Relaxed structures: AlSeAt

In AlSeAt, a fraction x of the Se atoms was replaced by Te. Every composition used one cell of 12 atoms with 4 of these sites, and the atoms and the lattice relaxed.

Al4TeSe3At4 (P1), relaxed in rVV10 (our DFT code):
12
Lattice="-7.6388 -2.0416 0.9228 0.0162 8.1074 0.0038 2.0321 4.0542 -6.993" pbc="T T T"
Al -2.985 6.073 -6.064
Al -3.021 10.129 -6.012
Se -0.538 6.07 -5.588
Te -0.402 10.117 -5.365
At -4.672 2.047 -3.963
At -4.551 6.074 -3.965
At -0.958 4.049 -2.095
At -0.957 8.091 -2.099
Se -5.094 -0.015 -0.542
Se -5.092 4.057 -0.539
Al -2.638 0.027 -0.082
Al -2.635 4.001 -0.085

Al4TeSe3At4 (P1), relaxed in HSE06+D3(BJ) (VASP):
12
Lattice="-7.4299 -1.9883 1.0629 0.0165 7.8935 0.0067 2.127 3.9443 -6.8407" pbc="T T T"
Al -2.772 5.909 -5.872
Al -2.806 9.857 -5.827
Se -0.38 5.908 -5.355
Te -0.253 9.849 -5.131
At -4.393 1.989 -3.808
At -4.292 5.907 -3.819
At -0.917 3.945 -1.951
At -0.918 7.877 -1.955
Se -4.943 -0.018 -0.479
Se -4.946 3.95 -0.475
Al -2.549 0.027 0.025
Al -2.549 3.898 0.02

Al2TeSeAt2 (P-1), relaxed in rVV10 (our DFT code):
{"group": "P-1", "cell": {"a": 8.115, "b": 8.203, "c": 8.416, "alpha": 103.53, "beta": 118.69, "gamma": 105.07}, "sites": [["Al", "2i", 0.2978, 0.8031, 0.9417], ["Al", "2i", 0.3096, 0.3186, 0.9501], ["At", "2i", 0.0944, 0.8566, 0.3246], ["At", "2i", 0.1096, 0.3616, 0.3218], ["Se", "2i", 0.4577, 0.6554, 0.1673], ["Te", "2i", 0.4666, 0.1624, 0.2032]]}

Al2TeSeAt2 (P-1), relaxed in HSE06+D3(BJ) (VASP):
{"group": "P-1", "cell": {"a": 7.898, "b": 7.982, "c": 8.038, "alpha": 103.89, "beta": 117.57, "gamma": 104.96}, "sites": [["Al", "2i", 0.3011, 0.8056, 0.9475], ["Al", "2i", 0.3126, 0.321, 0.9557], ["At", "2i", 0.0865, 0.8521, 0.3179], ["At", "2i", 0.1009, 0.3577, 0.3161], ["Se", "2i", 0.4614, 0.659, 0.1759], ["Te", "2i", 0.4702, 0.1658, 0.2123]]}

Al2TeSeAt2 (P-1), relaxed in LDA (CP2K):
{"group": "P-1", "cell": {"a": 7.897, "b": 8.003, "c": 8.287, "alpha": 61.21, "beta": 63.1, "gamma": 74.69}, "sites": [["Al", "2i", 0.3534, 0.1975, 0.9431], ["Al", "2i", 0.3582, 0.6821, 0.9505], ["At", "2i", 0.2003, 0.3644, 0.6825], ["At", "2i", 0.2267, 0.8604, 0.6734], ["Se", "2i", 0.2944, 0.3457, 0.1644], ["Te", "2i", 0.2701, 0.8382, 0.1992]]}

Al4Te3SeAt4 (P1), relaxed in rVV10 (our DFT code):
12
Lattice="-7.8383 -2.0952 1.1173 0.0177 8.3167 0.0054 2.253 4.1578 -7.0793" pbc="T T T"
Al -2.905 6.28 -5.983
Al -2.905 10.346 -5.988
Te -0.26 6.213 -5.385
Te -0.263 10.4 -5.382
At -4.559 2.072 -3.934
At -4.56 6.23 -3.941
At -0.953 8.283 -2.05
At -1.091 4.151 -2.042
Te -5.324 0.003 -0.616
Se -5.196 4.153 -0.393
Al -2.669 -0.008 -0.044
Al -2.721 4.151 0.019

Al4Te3SeAt4 (P1), relaxed in HSE06+D3(BJ) (VASP):
12
Lattice="-7.6119 -2.0364 1.1949 0.0156 8.0882 0.0038 2.282 4.0442 -6.9185" pbc="T T T"
Al -2.735 6.109 -5.809
Al -2.743 10.061 -5.821
Te -0.156 6.046 -5.187
Te -0.166 10.116 -5.187
At -4.338 2.016 -3.801
At -4.338 6.058 -3.805
At -1.047 4.039 -1.934
At -0.92 8.058 -1.946
Te -5.169 0.004 -0.571
Se -5.055 4.036 -0.356
Al -2.58 -0.006 0.023
Al -2.638 4.038 0.076

AlTeAt (P-1), relaxed in r2SCAN+D3(BJ) (our DFT code):
{"group": "P-1", "cell": {"a": 4.164, "b": 7.532, "c": 8.242, "alpha": 114.19, "beta": 104.55, "gamma": 90.01}, "sites": [["Al", "2i", 0.1799, 0.0553, 0.36], ["At", "2i", 0.1136, 0.3141, 0.2269], ["Te", "2i", 0.3645, 0.1906, 0.729]]}

AlTeAt (started in P-1), relaxed in rVV10 (our DFT code):
{"group": "C2/m", "cell": {"a": 15.974, "b": 4.219, "c": 7.466, "beta": 116.4}, "sites": [["Al", "4i", 0.1793, 0, 0.0575], ["At", "4i", 0.113, 0, 0.3237], ["Te", "4i", 0.1318, 0.5, 0.8023]]}

AlTeAt (P-1), relaxed in LDA (CP2K):
{"group": "P-1", "cell": {"a": 4.117, "b": 7.342, "c": 8.032, "alpha": 113.91, "beta": 104.83, "gamma": 90.03}, "sites": [["Al", "2i", 0.1785, 0.0566, 0.3568], ["At", "2i", 0.1104, 0.3229, 0.2206], ["Te", "2i", 0.3665, 0.195, 0.7328]]}
